Relaxed structures from a DFT study of these cases:
- a 2-atom Ag cluster on hydroxylated α-Al2O3(0001), with 15.3 bridging OH per nm²
- a single Ag adatom on hydroxylated α-Al2O3(0001), with 15.3 bridging OH per nm²
- a 3-atom Ag cluster on hydroxylated α-Al2O3(0001), with 15.3 bridging OH per nm²
- a 4-atom Ag cluster on hydroxylated α-Al2O3(0001), with 15.3 bridging OH per nm²
- a 5-atom Ag cluster on hydroxylated α-Al2O3(0001), with 15.3 bridging OH per nm²
- a 6-atom Ag cluster on hydroxylated α-Al2O3(0001), with 15.3 bridging OH per nm²

They can include metastable forms and reference structures, such as a clean host or a free molecule. Learned potentials proposed many of the starting structures, and made any amorphous part.

A slab (Ag4Al49H21O84), relaxed in r2SCAN+rVV10 with the first 35 atoms held:
158
Lattice="12.5758 0 0 -6.2879 10.891 0 0 0 26" pbc="T T F"
Al 0.001 0 2
Al 8.085 1.556 2
Al 3.594 3.112 2
Al -0.897 4.668 2
Al 7.187 6.224 2
Al 2.696 7.78 2
Al -1.796 9.336 2
O 11.002 0.59 2.137
O 1.299 1.069 2.137
O 3.871 1.453 2.137
O 6.511 2.146 2.137
O 9.383 2.625 2.137
O -0.621 3.009 2.137
O 2.019 3.702 2.137
O 4.892 4.181 2.137
O 7.464 4.565 2.137
O -2.472 5.258 2.137
O 0.401 5.737 2.137
O 2.972 6.121 2.137
O 5.612 6.814 2.137
O -4.091 7.293 2.137
O -1.519 7.677 2.137
O 1.121 8.369 2.137
O 3.994 8.848 2.137
O 6.565 9.233 2.137
O -3.37 9.925 2.137
O -0.498 10.404 2.137
O 2.074 10.788 2.137
Al 5.39 1.038 3.002
Al 0.899 2.594 3.002
Al 8.984 4.149 3.002
Al 4.492 5.705 3.002
Al 0.001 7.261 3.002
Al -4.49 8.817 3.002
Al 3.594 10.373 3.002
Al 2.695 0.518 3.28
Al 10.78 2.074 3.28
Al 6.29 3.631 3.279
Al 1.796 5.188 3.279
Al -2.694 6.743 3.279
Al 5.391 8.299 3.281
Al 0.899 9.854 3.279
O 4.276 0.066 4.279
O 6.789 0.559 4.278
O 9.598 0.932 4.279
O -0.215 1.622 4.281
O 2.296 2.118 4.279
O 5.107 2.488 4.276
O 7.87 3.177 4.28
O 10.382 3.671 4.277
O 0.616 4.044 4.28
O 3.376 4.733 4.28
O 5.889 5.227 4.278
O 8.699 5.599 4.278
O -1.115 6.29 4.277
O 1.4 6.783 4.278
O 4.206 7.155 4.281
O 6.97 7.845 4.281
O -3.093 8.339 4.278
O -0.284 8.712 4.278
O 2.48 9.401 4.28
O 4.992 9.894 4.279
O -4.775 10.268 4.279
Al 3.597 3.11 5.139
Al -0.899 4.667 5.147
Al 8.088 1.554 5.153
Al 7.189 6.222 5.154
Al 2.694 7.78 5.153
Al -1.796 9.334 5.152
Al -6.287 10.89 5.154
Al 5.392 1.035 5.609
Al 0.895 2.594 5.613
Al 8.98 4.149 5.611
Al 4.491 5.707 5.608
Al -0.004 7.266 5.609
Al -4.494 8.817 5.612
Al 3.592 10.373 5.614
O 8.361 0.119 6.464
O 11.188 0.477 6.47
O 1.114 0.966 6.468
O 3.863 1.673 6.451
O 6.697 2.033 6.464
O 9.2 2.519 6.466
O -0.622 3.233 6.464
O 2.204 3.596 6.479
O 4.707 4.073 6.463
O 7.461 4.788 6.463
O -2.29 5.146 6.464
O 0.208 5.632 6.455
O 2.97 6.337 6.47
O 5.796 6.7 6.469
O 8.297 7.186 6.466
O -1.522 7.9 6.463
O 1.307 8.259 6.463
O 3.809 8.739 6.468
O 6.565 9.457 6.466
O -3.187 9.812 6.468
O -0.684 10.298 6.465
Al 2.694 0.513 7.392
Al 10.782 2.072 7.395
Al 6.299 3.628 7.393
Al 1.777 5.195 7.379
Al -2.695 6.741 7.39
Al 5.395 8.297 7.394
Al 0.9 9.851 7.392
Al 12.555 0.02 7.728
Al 8.066 1.574 7.724
Al 3.591 3.106 7.691
Al -0.926 4.684 7.715
Al 7.165 6.242 7.727
Al 2.678 7.801 7.726
Al -1.819 9.354 7.723
O 5.123 2.651 8.549
O 6.936 0.444 8.608
H 4.823 0.599 8.65
O 9.605 1.098 8.571
O -0.425 1.541 8.63
O 2.46 2.015 8.615
O 7.665 3.097 8.625
O -2.043 3.556 8.611
O 0.622 4.231 8.58
O 3.228 4.668 8.612
O 6.031 5.111 8.605
H 3.978 5.297 8.592
O 8.706 5.765 8.567
O -1.32 6.208 8.622
O 1.538 6.669 8.58
H -0.572 6.829 8.638
O 4.216 7.314 8.57
O 6.765 7.763 8.629
O -2.946 8.223 8.606
O -0.278 8.88 8.571
O 2.272 9.318 8.63
O 5.141 9.775 8.61
O -4.767 10.447 8.577
O -2.219 10.878 8.622
H 0.326 2.156 8.675
H 8.419 3.711 8.655
H 7.519 8.375 8.658
H 3.022 9.935 8.659
H 7.316 0.171 9.447
H -1.656 3.289 9.449
H -2.568 7.947 9.445
H 5.523 9.499 9.446
H 9.771 1.355 9.477
H 2.847 1.724 9.451
H 5.265 2.817 9.485
H 0.668 4.56 9.489
H 6.383 4.824 9.451
H 8.877 6.002 9.478
H 1.756 6.461 9.496
H 4.371 7.561 9.482
H -0.118 9.139 9.478
H -4.602 10.71 9.483
Ag 2.829 4.165 10.723
Ag 4.089 2.079 11.952
Ag 0.811 5.53 11.952
Ag 2.192 3.554 13.138

A slab (Ag4Al49H21O84), relaxed in r2SCAN+rVV10 with the first 35 atoms held:
158
Lattice="12.5758 0 0 -6.2879 10.891 0 0 0 26" pbc="T T F"
Al 0.001 0 2
Al 8.085 1.556 2
Al 3.594 3.112 2
Al -0.897 4.668 2
Al 7.187 6.224 2
Al 2.696 7.78 2
Al -1.796 9.336 2
O 11.002 0.59 2.137
O 1.299 1.069 2.137
O 3.871 1.453 2.137
O 6.511 2.146 2.137
O 9.383 2.625 2.137
O -0.621 3.009 2.137
O 2.019 3.702 2.137
O 4.892 4.181 2.137
O 7.464 4.565 2.137
O -2.472 5.258 2.137
O 0.401 5.737 2.137
O 2.972 6.121 2.137
O 5.612 6.814 2.137
O -4.091 7.293 2.137
O -1.519 7.677 2.137
O 1.121 8.369 2.137
O 3.994 8.848 2.137
O 6.565 9.233 2.137
O -3.37 9.925 2.137
O -0.498 10.404 2.137
O 2.074 10.788 2.137
Al 5.39 1.038 3.002
Al 0.899 2.594 3.002
Al 8.984 4.149 3.002
Al 4.492 5.705 3.002
Al 0.001 7.261 3.002
Al -4.49 8.817 3.002
Al 3.594 10.373 3.002
Al 2.695 0.518 3.281
Al 10.779 2.074 3.281
Al 6.29 3.632 3.28
Al 1.797 5.189 3.281
Al -2.694 6.743 3.282
Al 5.39 8.298 3.283
Al 0.899 9.853 3.282
O 4.274 0.065 4.283
O 6.787 0.558 4.277
O 9.596 0.931 4.278
O -0.217 1.621 4.281
O 2.297 2.115 4.278
O 5.105 2.488 4.274
O 7.869 3.178 4.278
O 10.383 3.669 4.277
O 0.612 4.042 4.281
O 3.378 4.734 4.276
O 5.893 5.231 4.276
O 8.701 5.602 4.277
O -1.113 6.288 4.282
O 1.398 6.779 4.279
O 4.208 7.156 4.28
O 6.972 7.848 4.282
O -3.092 8.343 4.281
O -0.284 8.712 4.279
O 2.479 9.398 4.28
O 4.992 9.892 4.279
O -4.775 10.272 4.284
Al 8.086 1.554 5.149
Al 3.594 3.115 5.136
Al -0.901 4.666 5.152
Al 7.192 6.226 5.153
Al 2.695 7.777 5.158
Al -1.793 9.332 5.153
Al 6.283 10.889 5.152
Al 5.392 1.036 5.605
Al 0.892 2.599 5.607
Al 8.983 4.15 5.608
Al 4.496 5.716 5.61
Al -0.002 7.255 5.616
Al -4.494 8.821 5.617
Al 3.584 10.365 5.616
O 4.723 4.079 6.449
O 8.35 0.116 6.461
O 11.181 0.474 6.467
O 1.104 0.978 6.473
O 3.875 1.677 6.462
O 6.694 2.038 6.456
O 9.189 2.515 6.457
O -0.628 3.218 6.476
O 2.21 3.595 6.462
O 7.471 4.797 6.458
O -2.284 5.142 6.462
O 0.216 5.613 6.467
O 2.973 6.338 6.463
O 5.802 6.708 6.469
O 8.305 7.192 6.469
O -1.525 7.899 6.464
O 1.304 8.252 6.462
O 3.805 8.739 6.472
O 6.568 9.464 6.474
O -3.192 9.822 6.484
O -0.692 10.298 6.471
Al 2.684 0.535 7.379
Al 10.744 2.057 7.386
Al 6.318 3.645 7.382
Al 1.806 5.184 7.386
Al -2.686 6.734 7.394
Al 5.388 8.299 7.404
Al 0.899 9.842 7.392
Al 12.55 0.024 7.726
Al 8.04 1.57 7.721
Al 3.64 3.14 7.687
Al -0.914 4.668 7.72
Al 7.172 6.255 7.728
Al 2.668 7.786 7.739
Al -1.824 9.349 7.728
O 5.156 2.665 8.546
O 4.097 0.028 8.624
O 6.902 0.444 8.591
H 4.902 0.578 8.552
O 9.568 1.083 8.56
O 2.501 2.035 8.61
O 7.673 3.103 8.613
O 10.509 3.555 8.589
H 8.437 3.702 8.637
O 0.634 4.14 8.601
O 3.193 4.637 8.615
O 6.043 5.12 8.598
O 8.712 5.774 8.567
O -1.309 6.191 8.619
O 1.527 6.64 8.571
O 4.213 7.317 8.569
O 6.766 7.772 8.632
O -2.942 8.227 8.618
O -0.284 8.879 8.565
O 2.255 9.311 8.628
O 5.139 9.782 8.607
O -4.764 10.492 8.593
O -0.503 1.512 8.655
H 1.705 2.586 8.681
H 3.916 5.287 8.666
H -0.55 6.798 8.651
H 7.519 8.383 8.674
H 3.005 9.929 8.664
H 0.072 2.274 8.772
H 7.221 0.2 9.463
H 9.764 1.298 9.471
H 5.303 2.9 9.466
H -1.8 3.349 9.487
H 0.746 4.49 9.51
H 6.387 4.847 9.452
H 8.881 6 9.481
H 1.703 6.414 9.501
H 4.358 7.502 9.497
H -2.569 7.952 9.459
H -0.077 9.044 9.484
H 5.493 9.509 9.457
H -4.65 10.838 9.481
Ag 3.644 1.372 10.598
Ag 2.808 3.947 11.183
Ag 0.94 5.669 11.719
Ag 4.3 2.454 12.839

A slab (Ag4Al49H21O84), relaxed in PBEsol with the first 35 atoms held:
158
Lattice="12.5758 0 0 -6.2879 10.891 0 0 0 26" pbc="T T F"
Al 0.001 0 2
Al 8.085 1.556 2
Al 3.594 3.112 2
Al -0.897 4.668 2
Al 7.187 6.224 2
Al 2.696 7.78 2
Al -1.796 9.336 2
O 11.002 0.59 2.137
O 1.299 1.069 2.137
O 3.871 1.453 2.137
O 6.511 2.146 2.137
O 9.383 2.625 2.137
O -0.621 3.009 2.137
O 2.019 3.702 2.137
O 4.892 4.181 2.137
O 7.464 4.565 2.137
O -2.472 5.258 2.137
O 0.401 5.737 2.137
O 2.972 6.121 2.137
O 5.612 6.814 2.137
O -4.091 7.293 2.137
O -1.519 7.677 2.137
O 1.121 8.369 2.137
O 3.994 8.848 2.137
O 6.565 9.233 2.137
O -3.37 9.925 2.137
O -0.498 10.404 2.137
O 2.074 10.788 2.137
Al 5.39 1.038 3.002
Al 0.899 2.594 3.002
Al 8.984 4.149 3.002
Al 4.492 5.705 3.002
Al 0.001 7.261 3.002
Al -4.49 8.817 3.002
Al 3.594 10.373 3.002
Al 2.696 0.519 3.292
Al 10.78 2.076 3.292
Al 6.288 3.631 3.291
Al 1.797 5.187 3.296
Al -2.693 6.742 3.293
Al 5.39 8.297 3.292
Al 0.899 9.854 3.293
O 4.275 0.066 4.29
O 6.785 0.557 4.284
O 9.6 0.931 4.287
O -0.216 1.623 4.291
O 2.294 2.112 4.291
O 5.105 2.488 4.286
O 7.866 3.18 4.282
O 10.384 3.669 4.288
O 0.615 4.044 4.294
O 3.373 4.735 4.291
O 5.888 5.224 4.285
O 8.703 5.6 4.287
O -1.114 6.292 4.293
O 1.398 6.783 4.295
O 4.209 7.156 4.288
O 6.971 7.846 4.286
O -3.091 8.336 4.287
O -0.278 8.711 4.293
O 2.476 9.401 4.29
O 4.988 9.894 4.288
O -4.77 10.27 4.286
Al 8.082 1.557 5.153
Al 3.593 3.11 5.168
Al -0.898 4.668 5.171
Al 7.187 6.221 5.162
Al 2.699 7.78 5.169
Al -1.793 9.333 5.166
Al -6.285 10.888 5.157
Al 5.382 1.037 5.622
Al 0.895 2.593 5.628
Al 8.979 4.153 5.621
Al 4.487 5.703 5.623
Al 0.002 7.261 5.631
Al -4.489 8.814 5.622
Al 3.59 10.376 5.622
O 8.35 0.111 6.476
O 11.193 0.49 6.489
O 1.109 0.965 6.498
O 3.865 1.676 6.483
O 6.688 2.036 6.473
O 9.188 2.518 6.462
O -0.622 3.221 6.502
O 2.201 3.588 6.493
O 4.701 4.074 6.483
O 7.46 4.79 6.475
O -2.284 5.142 6.487
O 0.216 5.628 6.493
O 2.969 6.345 6.486
O 5.797 6.698 6.478
O 8.304 7.184 6.479
O -1.516 7.9 6.488
O 1.307 8.261 6.514
O 3.8 8.742 6.483
O 6.562 9.454 6.46
O -3.183 9.811 6.486
O -0.685 10.299 6.487
Al 2.702 0.515 7.417
Al 10.758 2.076 7.409
Al 6.285 3.632 7.406
Al 1.799 5.183 7.417
Al -2.692 6.737 7.413
Al 5.394 8.288 7.401
Al 0.889 9.858 7.422
Al 12.568 0.001 7.732
Al 8.046 1.581 7.724
Al 7.165 6.242 7.747
Al 3.567 3.131 7.756
Al -0.919 4.681 7.763
Al 2.685 7.789 7.76
Al -1.818 9.352 7.752
O 9.595 1.093 8.55
H 3.08 9.984 8.548
O 6.929 0.446 8.635
O 5.115 2.637 8.592
O 7.659 3.104 8.642
O 10.503 3.546 8.615
O 0.626 4.191 8.61
O 6.03 5.107 8.635
O 8.708 5.751 8.596
O 4.227 7.31 8.606
O 6.766 7.771 8.639
O -2.942 8.215 8.648
O -0.268 8.878 8.62
O 5.118 9.776 8.573
O -4.757 10.402 8.577
H 4.841 0.62 8.668
O -0.4 1.516 8.736
O 2.437 1.991 8.65
H 0.364 2.151 8.74
H 8.425 3.729 8.66
O 3.176 4.662 8.662
H 3.945 5.283 8.676
O -1.317 6.211 8.668
O 1.554 6.665 8.665
H -0.55 6.832 8.692
H 7.52 8.406 8.671
O 2.328 9.35 8.695
O -2.211 10.883 8.661
H 7.338 0.249 9.5
H 9.615 1.354 9.504
H 2.871 1.662 9.456
H 5.294 2.913 9.502
H -1.829 3.273 9.517
H 0.78 4.498 9.515
H 6.454 4.802 9.454
H 8.86 6.048 9.504
H 2.015 6.33 9.453
H 4.429 7.602 9.514
H -2.506 7.899 9.457
H -0.155 9.237 9.512
H 5.419 9.491 9.47
H -4.609 10.578 9.517
Ag 11.472 0.731 10.876
Ag 3.164 9.913 11.005
Ag 9.054 1.578 11.757
Ag 5.601 9.088 11.77

A slab (Ag4Al49H21O84), relaxed in rev-vdW-DF2 with the first 35 atoms held:
158
Lattice="12.5758 0 0 -6.2879 10.891 0 0 0 26" pbc="T T F"
Al 0.001 0 2
Al 8.085 1.556 2
Al 3.594 3.112 2
Al -0.897 4.668 2
Al 7.187 6.224 2
Al 2.696 7.78 2
Al -1.796 9.336 2
O 11.002 0.59 2.137
O 1.299 1.069 2.137
O 3.871 1.453 2.137
O 6.511 2.146 2.137
O 9.383 2.625 2.137
O -0.621 3.009 2.137
O 2.019 3.702 2.137
O 4.892 4.181 2.137
O 7.464 4.565 2.137
O -2.472 5.258 2.137
O 0.401 5.737 2.137
O 2.972 6.121 2.137
O 5.612 6.814 2.137
O -4.091 7.293 2.137
O -1.519 7.677 2.137
O 1.121 8.369 2.137
O 3.994 8.848 2.137
O 6.565 9.233 2.137
O -3.37 9.925 2.137
O -0.498 10.404 2.137
O 2.074 10.788 2.137
Al 5.39 1.038 3.002
Al 0.899 2.594 3.002
Al 8.984 4.149 3.002
Al 4.492 5.705 3.002
Al 0.001 7.261 3.002
Al -4.49 8.817 3.002
Al 3.594 10.373 3.002
Al 2.696 0.519 3.3
Al 10.78 2.076 3.3
Al 6.288 3.631 3.299
Al 1.797 5.187 3.304
Al -2.693 6.742 3.301
Al 5.39 8.297 3.3
Al 0.899 9.854 3.301
O 4.274 0.065 4.301
O 6.788 0.556 4.294
O 9.6 0.933 4.297
O -0.217 1.622 4.302
O 2.296 2.112 4.301
O 5.105 2.489 4.296
O 7.865 3.179 4.293
O 10.385 3.669 4.298
O 0.615 4.045 4.304
O 3.373 4.734 4.302
O 5.889 5.223 4.294
O 8.702 5.601 4.297
O -1.114 6.29 4.302
O 1.4 6.782 4.305
O 4.209 7.157 4.298
O 6.971 7.845 4.296
O -3.089 8.336 4.297
O -0.279 8.713 4.303
O 2.476 9.4 4.3
O 4.99 9.894 4.298
O -4.77 10.271 4.296
Al 8.083 1.557 5.168
Al 3.594 3.11 5.183
Al -0.898 4.669 5.184
Al 7.187 6.222 5.176
Al 2.698 7.78 5.184
Al -1.792 9.333 5.181
Al -6.284 10.888 5.171
Al 5.384 1.037 5.639
Al 0.896 2.594 5.644
Al 8.979 4.154 5.637
Al 4.487 5.704 5.64
Al 0.002 7.261 5.647
Al -4.488 8.814 5.638
Al 3.59 10.376 5.64
O 8.352 0.112 6.498
O 11.191 0.491 6.51
O 1.113 0.966 6.518
O 3.865 1.674 6.505
O 6.689 2.038 6.494
O 9.191 2.519 6.484
O -0.622 3.22 6.521
O 2.2 3.59 6.513
O 4.704 4.074 6.504
O 7.459 4.787 6.497
O -2.284 5.145 6.506
O 0.218 5.628 6.513
O 2.97 6.344 6.507
O 5.797 6.7 6.496
O 8.306 7.184 6.501
O -1.516 7.898 6.51
O 1.306 8.261 6.53
O 3.804 8.743 6.504
O 6.562 9.453 6.482
O -3.183 9.813 6.505
O -0.681 10.299 6.508
Al 2.704 0.514 7.444
Al 10.76 2.077 7.433
Al 6.286 3.632 7.434
Al 1.801 5.185 7.444
Al -2.691 6.737 7.441
Al 5.395 8.288 7.425
Al 0.895 9.857 7.448
Al 12.569 0.002 7.756
Al 8.05 1.58 7.751
Al 3.569 3.13 7.783
Al -0.916 4.683 7.787
Al 7.167 6.242 7.771
Al 2.684 7.795 7.788
Al -1.816 9.352 7.778
O 9.598 1.096 8.588
O 5.115 2.64 8.625
O 10.505 3.552 8.643
O 0.626 4.193 8.639
O 8.707 5.752 8.627
O 4.227 7.311 8.631
O -0.268 8.875 8.647
O 5.122 9.779 8.612
H 3.074 9.974 8.626
O -4.757 10.406 8.607
O 6.925 0.452 8.662
H 4.84 0.614 8.712
O 2.432 1.996 8.678
O 7.662 3.103 8.673
H 8.422 3.728 8.7
O 3.178 4.66 8.693
O 6.022 5.116 8.658
H 3.943 5.279 8.716
O -1.316 6.208 8.698
O 1.546 6.672 8.688
H -0.553 6.829 8.734
O 6.769 7.769 8.668
O -2.95 8.222 8.672
H 7.523 8.399 8.708
O 2.318 9.344 8.723
O -2.209 10.88 8.692
O -0.391 1.522 8.756
H 0.372 2.154 8.759
H 7.299 0.254 9.539
H 9.628 1.361 9.535
H 2.826 1.696 9.513
H 5.295 2.888 9.542
H 6.398 4.845 9.51
H 8.86 6.019 9.545
H 1.961 6.368 9.511
H 4.434 7.565 9.546
H -2.56 7.936 9.514
H 5.428 9.504 9.504
H -1.849 3.313 9.559
H 0.781 4.468 9.554
H -0.144 9.195 9.552
H -4.603 10.559 9.55
Ag 11.563 0.802 10.954
Ag 3.258 9.958 11.235
Ag 5.776 9.119 11.846
Ag 9.108 1.687 11.856

A slab (Ag4Al49H21O84), relaxed in PBEsol with the first 35 atoms held:
158
Lattice="12.5758 0 0 -6.2879 10.891 0 0 0 26" pbc="T T F"
Al 0.001 0 2
Al 8.085 1.556 2
Al 3.594 3.112 2
Al -0.897 4.668 2
Al 7.187 6.224 2
Al 2.696 7.78 2
Al -1.796 9.336 2
O 11.002 0.59 2.137
O 1.299 1.069 2.137
O 3.871 1.453 2.137
O 6.511 2.146 2.137
O 9.383 2.625 2.137
O -0.621 3.009 2.137
O 2.019 3.702 2.137
O 4.892 4.181 2.137
O 7.464 4.565 2.137
O -2.472 5.258 2.137
O 0.401 5.737 2.137
O 2.972 6.121 2.137
O 5.612 6.814 2.137
O -4.091 7.293 2.137
O -1.519 7.677 2.137
O 1.121 8.369 2.137
O 3.994 8.848 2.137
O 6.565 9.233 2.137
O -3.37 9.925 2.137
O -0.498 10.404 2.137
O 2.074 10.788 2.137
Al 5.39 1.038 3.002
Al 0.899 2.594 3.002
Al 8.984 4.149 3.002
Al 4.492 5.705 3.002
Al 0.001 7.261 3.002
Al -4.49 8.817 3.002
Al 3.594 10.373 3.002
Al 2.695 0.518 3.293
Al 10.78 2.074 3.293
Al 6.29 3.631 3.292
Al 1.796 5.188 3.292
Al -2.694 6.743 3.292
Al 5.39 8.299 3.294
Al 0.899 9.854 3.292
O 4.274 0.067 4.289
O 6.788 0.557 4.287
O 9.601 0.932 4.288
O -0.216 1.624 4.292
O 2.295 2.116 4.289
O 5.11 2.489 4.286
O 7.868 3.178 4.29
O 10.381 3.668 4.287
O 0.619 4.044 4.29
O 3.375 4.735 4.291
O 5.888 5.224 4.288
O 8.701 5.6 4.288
O -1.116 6.291 4.287
O 1.399 6.78 4.289
O 4.209 7.154 4.291
O 6.968 7.846 4.291
O -3.094 8.337 4.287
O -0.281 8.712 4.288
O 2.478 9.402 4.29
O 4.991 9.892 4.289
O -4.772 10.268 4.288
Al 8.088 1.553 5.166
Al 3.597 3.11 5.152
Al -0.899 4.667 5.162
Al 7.188 6.221 5.166
Al 2.695 7.779 5.167
Al -1.796 9.334 5.165
Al -6.286 10.89 5.168
Al 5.391 1.034 5.622
Al 0.895 2.595 5.627
Al 8.979 4.148 5.624
Al 4.49 5.706 5.622
Al -0.004 7.265 5.622
Al -4.494 8.816 5.625
Al 3.592 10.372 5.626
O 8.361 0.12 6.482
O 11.187 0.476 6.489
O 1.114 0.966 6.488
O 3.862 1.673 6.469
O 6.696 2.033 6.485
O 9.198 2.518 6.484
O -0.623 3.234 6.482
O 2.204 3.597 6.502
O 4.707 4.072 6.483
O 7.46 4.789 6.481
O -2.291 5.144 6.484
O 0.206 5.631 6.476
O 2.969 6.336 6.491
O 5.796 6.699 6.489
O 8.297 7.186 6.484
O -1.523 7.902 6.479
O 1.308 8.257 6.484
O 3.808 8.738 6.487
O 6.565 9.458 6.484
O -3.188 9.812 6.487
O -0.684 10.297 6.483
Al 2.693 0.512 7.415
Al 10.781 2.072 7.414
Al 6.299 3.627 7.415
Al 1.774 5.195 7.404
Al -2.696 6.741 7.408
Al 5.395 8.296 7.412
Al 0.901 9.851 7.411
Al 3.59 3.105 7.719
Al -0.928 4.686 7.746
Al -1.82 9.355 7.75
Al 12.552 0.021 7.756
Al 8.063 1.575 7.752
Al 7.164 6.243 7.754
Al 2.676 7.801 7.756
O 6.933 0.437 8.644
O 9.607 1.081 8.598
O 5.126 2.632 8.578
O -2.05 3.55 8.647
O 0.623 4.218 8.611
O 6.024 5.108 8.64
H 3.998 5.317 8.629
O 8.71 5.748 8.594
O 1.527 6.667 8.613
O 4.221 7.295 8.597
O -2.952 8.218 8.641
O -0.276 8.864 8.598
O 5.136 9.769 8.646
O -4.766 10.431 8.606
H 4.838 0.619 8.668
O -0.421 1.55 8.661
O 2.453 2.011 8.65
H 0.343 2.174 8.687
O 7.671 3.107 8.657
H 8.437 3.73 8.672
O 3.237 4.673 8.655
O -1.319 6.219 8.654
H -0.554 6.845 8.655
O 6.77 7.772 8.661
H 7.538 8.392 8.676
O 2.276 9.327 8.663
H 3.04 9.954 8.678
O -2.215 10.886 8.654
H 7.371 0.126 9.454
H 9.776 1.375 9.504
H 2.88 1.715 9.479
H 5.239 2.832 9.524
H -1.61 3.246 9.458
H 0.69 4.555 9.531
H 6.425 4.784 9.463
H 8.881 6.025 9.505
H 1.766 6.425 9.53
H 4.379 7.575 9.509
H -2.517 7.904 9.451
H -0.115 9.162 9.504
H 5.575 9.454 9.454
H -4.598 10.732 9.51
Ag 2.835 4.175 10.743
Ag 4.114 2.139 11.997
Ag 0.853 5.548 11.975
Ag 2.228 3.601 13.168

A slab (Ag4Al49H21O84), relaxed in rev-vdW-DF2 with the first 35 atoms held:
158
Lattice="12.5758 0 0 -6.2879 10.891 0 0 0 26" pbc="T T F"
Al 0.001 0 2
Al 8.085 1.556 2
Al 3.594 3.112 2
Al -0.897 4.668 2
Al 7.187 6.224 2
Al 2.696 7.78 2
Al -1.796 9.336 2
O 11.002 0.59 2.137
O 1.299 1.069 2.137
O 3.871 1.453 2.137
O 6.511 2.146 2.137
O 9.383 2.625 2.137
O -0.621 3.009 2.137
O 2.019 3.702 2.137
O 4.892 4.181 2.137
O 7.464 4.565 2.137
O -2.472 5.258 2.137
O 0.401 5.737 2.137
O 2.972 6.121 2.137
O 5.612 6.814 2.137
O -4.091 7.293 2.137
O -1.519 7.677 2.137
O 1.121 8.369 2.137
O 3.994 8.848 2.137
O 6.565 9.233 2.137
O -3.37 9.925 2.137
O -0.498 10.404 2.137
O 2.074 10.788 2.137
Al 5.39 1.038 3.002
Al 0.899 2.594 3.002
Al 8.984 4.149 3.002
Al 4.492 5.705 3.002
Al 0.001 7.261 3.002
Al -4.49 8.817 3.002
Al 3.594 10.373 3.002
Al 2.695 0.518 3.3
Al 10.78 2.074 3.301
Al 6.29 3.631 3.3
Al 1.796 5.188 3.299
Al -2.694 6.743 3.3
Al 5.39 8.299 3.302
Al 0.899 9.854 3.3
O 4.273 0.066 4.299
O 6.789 0.556 4.298
O 9.601 0.933 4.299
O -0.217 1.623 4.302
O 2.297 2.115 4.299
O 5.109 2.49 4.296
O 7.867 3.178 4.3
O 10.382 3.668 4.296
O 0.619 4.045 4.3
O 3.373 4.736 4.301
O 5.889 5.224 4.299
O 8.701 5.601 4.298
O -1.117 6.291 4.298
O 1.4 6.78 4.298
O 4.209 7.156 4.302
O 6.967 7.846 4.301
O -3.093 8.336 4.298
O -0.282 8.713 4.298
O 2.477 9.402 4.301
O 4.992 9.891 4.3
O -4.773 10.27 4.299
Al 0.002 -0.001 5.182
Al 8.087 1.554 5.18
Al 3.596 3.111 5.167
Al -0.899 4.667 5.175
Al 7.189 6.222 5.18
Al 2.695 7.779 5.18
Al -1.797 9.334 5.179
Al 5.391 1.035 5.639
Al 0.895 2.594 5.643
Al 8.98 4.148 5.641
Al 4.491 5.707 5.638
Al -0.004 7.266 5.638
Al -4.495 8.817 5.641
Al 3.592 10.372 5.643
O 8.359 0.118 6.503
O 11.187 0.479 6.509
O 1.116 0.965 6.507
O 3.861 1.672 6.489
O 6.696 2.034 6.503
O 9.202 2.517 6.503
O -0.623 3.232 6.503
O 2.203 3.597 6.521
O 4.708 4.073 6.504
O 7.46 4.787 6.502
O -2.291 5.148 6.502
O 0.21 5.631 6.493
O 2.969 6.334 6.511
O 5.795 6.704 6.507
O 8.299 7.186 6.504
O -1.524 7.899 6.501
O 1.307 8.263 6.5
O 3.811 8.739 6.507
O 6.563 9.455 6.504
O -3.189 9.815 6.505
O -0.681 10.297 6.502
Al 2.694 0.513 7.439
Al 10.782 2.073 7.442
Al 6.3 3.628 7.44
Al 1.776 5.194 7.43
Al -2.696 6.741 7.436
Al 5.395 8.297 7.441
Al 0.9 9.852 7.439
Al 3.59 3.106 7.745
Al 12.554 0.021 7.781
Al 8.065 1.575 7.777
Al -0.928 4.686 7.768
Al 7.164 6.243 7.779
Al 2.676 7.802 7.778
Al -1.819 9.355 7.775
O 9.607 1.084 8.629
O 5.126 2.636 8.604
O 0.621 4.217 8.638
O 8.707 5.751 8.624
O 1.527 6.672 8.637
O 4.216 7.3 8.631
O -0.277 8.866 8.629
O -4.765 10.431 8.635
O 6.925 0.447 8.668
H 4.838 0.612 8.706
O -0.42 1.546 8.693
O 2.447 2.016 8.673
H 0.341 2.169 8.733
O 7.67 3.103 8.688
O -2.055 3.558 8.671
H 8.434 3.724 8.715
O 3.234 4.669 8.689
O 6.022 5.112 8.668
H 3.994 5.309 8.665
O -1.316 6.216 8.681
H -0.556 6.843 8.694
O 6.769 7.769 8.692
O -2.958 8.225 8.666
H 7.534 8.387 8.721
O 2.277 9.323 8.693
O 5.129 9.777 8.671
H 3.036 9.949 8.721
O -2.214 10.883 8.682
H 7.314 0.166 9.511
H 9.774 1.351 9.544
H 2.841 1.727 9.518
H 5.264 2.809 9.55
H -1.657 3.283 9.514
H 6.389 4.816 9.517
H 8.88 5.999 9.543
H 4.373 7.559 9.55
H -2.567 7.942 9.509
H -0.117 9.134 9.544
H 5.524 9.493 9.511
H -4.598 10.705 9.548
H 0.675 4.544 9.559
H 1.747 6.462 9.565
Ag 2.852 4.199 10.827
Ag 4.109 2.076 12.067
Ag 0.792 5.569 12.051
Ag 2.166 3.551 13.248
